Relaxed point defects in TeBa2AgBi (P63/mmc)

Each is one defect in a periodic cell, named by the atoms that it adds and removes. Nearby atoms may have rearranged, and its site needn't be the most stable one. Unless it was free, the lattice is the bulk crystal's, which may come from another functional.

One Ag vacancy (Ag13Ba28Bi14Te14), relaxed in r2SCAN+rVV10:
69
Lattice="9.9053 8.5782 0 2.4763 -12.8673 0 0 0 -17.3498" pbc="T T T"
Te 4.945 -8.58 -17.347
Te 2.478 -4.282 -17.347
Te 7.434 -4.295 -17.347
Te 4.946 -0.003 -17.346
Te 9.911 -0.004 -17.346
Te 7.43 4.296 -17.346
Ba 2.476 -10.049 -15.314
Ba 4.953 -5.719 -15.333
Ba 9.941 -5.699 -15.314
Ba 2.441 -1.409 -15.314
Ba 7.433 -1.436 -15.325
Ba 4.945 2.859 -15.325
Ba 9.908 2.866 -15.325
Ag 4.971 -8.605 -13.012
Bi 2.485 -7.163 -13.012
Bi 7.437 -7.134 -13.012
Ag 2.444 -4.292 -13.012
Ag 7.443 -4.26 -13.012
Bi 4.936 -2.86 -13.012
Bi 9.945 -2.882 -13.012
Ag 4.933 0.022 -13.012
Ag 9.895 -0.028 -13.012
Bi 2.437 1.407 -13.012
Bi 7.429 1.43 -13.012
Ag 7.458 4.295 -13.012
Bi 9.905 5.764 -13.012
Ba 2.476 -10.049 -10.711
Ba 4.953 -5.719 -10.691
Ba 9.941 -5.699 -10.711
Ba 2.441 -1.409 -10.711
Ba 7.433 -1.436 -10.7
Ba 4.945 2.859 -10.7
Ba 9.908 2.866 -10.7
Te 4.945 -8.58 -8.678
Te 2.478 -4.282 -8.678
Te 7.434 -4.295 -8.678
Te 0 0 -8.654
Te 4.946 -0.003 -8.679
Te 9.911 -0.004 -8.679
Te 7.43 4.296 -8.679
Ba 2.475 -7.148 -6.673
Ba 7.429 -7.15 -6.673
Ba 4.954 -2.859 -6.673
Ba 9.902 -2.858 -6.666
Ba 2.479 1.432 -6.666
Ba 7.429 1.43 -6.677
Ba 9.905 5.715 -6.666
Bi 2.476 -10.007 -4.337
Ag 4.953 -8.577 -4.337
Bi 4.953 -5.719 -4.337
Bi 9.905 -5.72 -4.337
Ag 2.477 -4.29 -4.337
Ag 7.428 -4.289 -4.337
Bi 2.477 -1.43 -4.337
Bi 7.429 -1.428 -4.337
Ag 0 0 -4.337
Ag 4.954 -0.001 -4.337
Ag 9.905 0.001 -4.337
Bi 4.954 2.859 -4.337
Bi 9.904 2.859 -4.337
Ag 7.428 4.288 -4.337
Ba 2.475 -7.148 -2.002
Ba 7.429 -7.15 -2.002
Ba 4.954 -2.859 -2.002
Ba 9.902 -2.858 -2.009
Ba 2.479 1.432 -2.009
Ba 7.429 1.43 -1.998
Ba 9.905 5.715 -2.009
Te 0 0 -0.021
